Relaxed structures: P42/nmc ZrO2(100) on F-43m YNiSb(110)

3 cells of ZrO2(100) on 2 of YNiSb(110), with [011] along [001]; the film is strained by +1.4% and −0.9% in the plane and −0.4% along its normal. The learned potential PET-MAD placed the film on the substrate, for up to three pairs of terminations. DFT then relaxed up to 6 Å on each side of the interface, with the rest of the substrate held and the rest of the film rigid, and the same atoms of each slab alone.

The interface (20 Ni, 66 O, 20 Sb, 20 Y and 33 Zr atoms), relaxed in r2SCAN+rVV10:
159
Lattice="0 6.312 0 -8.9265 0 0 0 0 53.76" pbc="T T F"
Sb -6.695 0.065 6.511
Sb -2.231 0.065 6.511
Y -6.698 3.201 6.571
Y -2.234 3.201 6.571
Ni -4.467 1.512 6.762
Ni -0.003 1.512 6.762
Sb -4.465 3.168 8.797
Sb -0.002 3.168 8.797
Ni -6.695 4.711 8.814
Ni -2.232 4.711 8.814
Y -4.463 6.306 8.82
Y 0 6.306 8.82
Sb -6.695 0 11.046
Sb -2.232 0 11.046
Ni -4.463 1.578 11.046
Ni 0 1.578 11.046
Y -6.695 3.156 11.046
Y -2.232 3.156 11.046
Y -4.463 0 13.278
Y 0 0 13.278
Sb -4.463 3.156 13.278
Sb 0 3.156 13.278
Ni -6.695 4.734 13.278
Ni -2.232 4.734 13.278
Sb -6.695 0 15.51
Sb -2.232 0 15.51
Ni -4.463 1.578 15.51
Ni 0 1.578 15.51
Y -6.695 3.156 15.51
Y -2.232 3.156 15.51
Y -4.463 0 17.741
Y 0 0 17.741
Sb -4.463 3.156 17.741
Sb 0 3.156 17.741
Ni -6.695 4.734 17.741
Ni -2.232 4.734 17.741
Sb -6.695 0 19.973
Sb -2.232 0 19.973
Ni -4.463 1.578 19.973
Ni 0 1.578 19.973
Y -6.695 3.156 19.973
Y -2.232 3.156 19.973
Y -4.447 -0.001 22.214
Sb -4.457 3.151 22.208
Sb -0.001 3.161 22.178
Ni -6.689 4.749 22.184
Ni -2.236 4.721 22.194
Y -0.016 6.308 22.232
Ni -0.012 1.554 24.394
Y -6.724 3.131 24.399
Y -2.179 3.152 24.43
Sb -6.65 6.31 24.409
Sb -2.29 0.035 24.523
Ni -4.456 1.541 24.485
Sb -4.445 3.289 26.491
Ni -6.67 4.698 26.492
Ni -2.168 4.759 26.628
Y -8.915 0.104 26.72
Sb -8.864 3.279 26.738
Y -4.582 0.076 27.17
O -6.844 0.055 27.687
O -0.317 0.394 29.084
O -4.99 1.092 29.226
Zr -1.667 5.026 29.225
O -3.757 5.151 29.174
Zr -7.269 1.188 29.252
O -6.543 3.145 29.414
O -2.224 2.996 29.505
Zr -4.413 3.139 29.483
O -2.287 0.002 30.946
O -0.446 4.423 30.904
O -6.789 6.232 30.852
Zr -4.434 6.303 30.9
Zr -1.39 1.878 30.972
O -8.249 2.095 31.061
Zr -7.284 4.006 31.141
O -3.809 2.058 31.2
O -5.116 4.301 31.186
O -1.864 2.838 32.734
O -5.092 0.55 32.806
O -0.492 0.665 32.824
Zr -7.313 0.842 32.801
O -6.441 2.803 32.77
Zr -1.306 5.09 32.78
Zr -4.307 3.111 32.877
O -3.355 4.903 32.934
O -7.872 4.968 32.892
O -6.702 0.045 34.609
O -2.244 0.051 34.609
Zr -1.348 1.941 34.609
O -3.727 2.149 34.609
O -8.195 2.155 34.609
Zr -7.299 4.045 34.609
O -5.22 4.259 34.609
O -0.751 4.253 34.609
Zr -4.324 6.149 34.609
O -4.923 0.695 36.399
O -0.458 0.688 36.399
Zr -7.304 0.901 36.4
O -6.409 2.792 36.399
O -1.948 2.799 36.399
Zr -4.329 3.005 36.4
O -7.899 4.903 36.399
O -3.433 4.896 36.399
Zr -1.353 5.109 36.4
O -6.702 0.045 38.189
O -2.244 0.051 38.189
Zr -1.348 1.941 38.189
O -3.727 2.149 38.189
O -8.195 2.155 38.189
Zr -7.299 4.045 38.189
O -5.22 4.259 38.189
O -0.751 4.253 38.189
Zr -4.324 6.149 38.189
O -4.923 0.695 39.979
O -0.458 0.688 39.979
Zr -7.304 0.901 39.98
O -6.409 2.792 39.979
O -1.948 2.799 39.979
Zr -4.329 3.005 39.98
O -7.899 4.903 39.979
O -3.433 4.896 39.979
Zr -1.353 5.109 39.98
O -6.702 0.045 41.769
O -2.244 0.051 41.769
Zr -1.348 1.941 41.769
O -3.727 2.149 41.769
O -8.195 2.155 41.769
Zr -7.299 4.045 41.769
O -5.22 4.259 41.769
O -0.751 4.253 41.769
Zr -4.324 6.149 41.769
O -0.435 0.648 43.448
O -6.386 2.752 43.448
O -3.41 4.856 43.448
Zr -7.338 0.939 43.452
Zr -4.363 3.043 43.452
Zr -1.387 5.147 43.452
O -4.904 0.665 43.597
O -1.928 2.769 43.597
O -7.879 4.873 43.597
O -6.809 0.2 45.364
O -2.367 0.23 45.385
O -8.318 2.333 45.385
O -3.833 2.304 45.364
O -5.343 4.438 45.385
O -0.858 4.408 45.364
Zr -4.538 0.144 45.63
Zr -1.563 2.248 45.63
Zr -7.514 4.352 45.63
Zr -7.543 1.234 46.911
Zr -4.567 3.338 46.911
Zr -1.592 5.442 46.911
O -0.744 1.091 47.23
O -5.29 1.208 47.185
O -6.695 3.195 47.23
O -2.315 3.312 47.185
O -3.72 5.3 47.23
O -8.266 5.417 47.185

The strained slab of P42/nmc ZrO2(100) alone (66 O and 33 Zr atoms), relaxed in r2SCAN+rVV10:
99
Lattice="0 6.312 0 -8.9265 0 0 0 0 32" pbc="T T F"
O -0.74 1.083 6.975
O -5.284 1.196 7.021
O -6.691 3.187 6.976
O -2.308 3.3 7.021
O -3.716 5.291 6.975
O -8.259 5.404 7.021
Zr -7.528 1.214 7.285
Zr -4.553 3.318 7.285
Zr -1.577 5.422 7.285
Zr -4.525 0.123 8.569
Zr -1.549 2.227 8.569
Zr -7.5 4.331 8.569
O -6.787 0.167 8.825
O -2.346 0.198 8.821
O -8.297 2.302 8.821
O -3.812 2.271 8.824
O -5.322 4.406 8.821
O -0.836 4.375 8.825
O -4.901 0.657 10.596
O -1.926 2.76 10.596
O -7.877 4.865 10.596
O -0.428 0.641 10.738
Zr -7.325 0.927 10.731
O -6.379 2.745 10.738
Zr -4.35 3.03 10.731
O -3.404 4.849 10.738
Zr -1.374 5.135 10.731
O -6.69 0.03 12.422
O -2.232 0.036 12.422
Zr -1.336 1.925 12.422
O -8.183 2.14 12.422
O -3.714 2.134 12.422
Zr -7.287 4.029 12.422
O -5.207 4.244 12.422
O -0.739 4.238 12.422
Zr -4.312 6.133 12.422
O -4.911 0.68 14.212
O -0.445 0.672 14.212
Zr -7.292 0.885 14.212
O -6.396 2.776 14.212
O -1.936 2.784 14.212
Zr -4.317 2.989 14.212
O -7.887 4.888 14.212
O -3.421 4.88 14.212
Zr -1.341 5.093 14.212
O -6.69 0.03 16.002
O -2.232 0.036 16.002
Zr -1.336 1.925 16.002
O -8.183 2.14 16.002
O -3.714 2.134 16.002
Zr -7.287 4.029 16.002
O -5.207 4.244 16.002
O -0.739 4.238 16.002
Zr -4.312 6.133 16.002
O -4.911 0.68 17.792
O -0.445 0.672 17.792
Zr -7.292 0.885 17.793
O -6.396 2.776 17.792
O -1.936 2.784 17.792
Zr -4.317 2.989 17.793
O -7.887 4.888 17.792
O -3.421 4.88 17.792
Zr -1.341 5.093 17.793
O -6.69 0.03 19.582
O -2.232 0.036 19.582
Zr -1.336 1.925 19.582
O -8.183 2.14 19.582
O -3.714 2.134 19.582
Zr -7.287 4.029 19.582
O -5.207 4.244 19.582
O -0.739 4.238 19.582
Zr -4.312 6.133 19.582
O -0.423 0.632 21.261
Zr -7.326 0.923 21.265
O -6.374 2.736 21.261
Zr -4.351 3.027 21.265
O -3.398 4.84 21.261
Zr -1.375 5.131 21.265
O -4.891 0.65 21.41
O -1.916 2.754 21.41
O -7.867 4.858 21.41
O -6.797 0.184 23.177
O -2.355 0.214 23.198
O -8.306 2.318 23.198
O -3.821 2.288 23.177
O -5.33 4.422 23.198
O -0.846 4.392 23.177
Zr -4.526 0.129 23.443
Zr -1.55 2.233 23.443
Zr -7.502 4.337 23.443
Zr -7.531 1.218 24.724
Zr -4.555 3.322 24.724
Zr -1.58 5.426 24.724
O -0.732 1.076 25.043
O -5.278 1.193 24.998
O -6.683 3.18 25.043
O -2.303 3.297 24.998
O -3.708 5.284 25.043
O -8.254 5.401 24.998
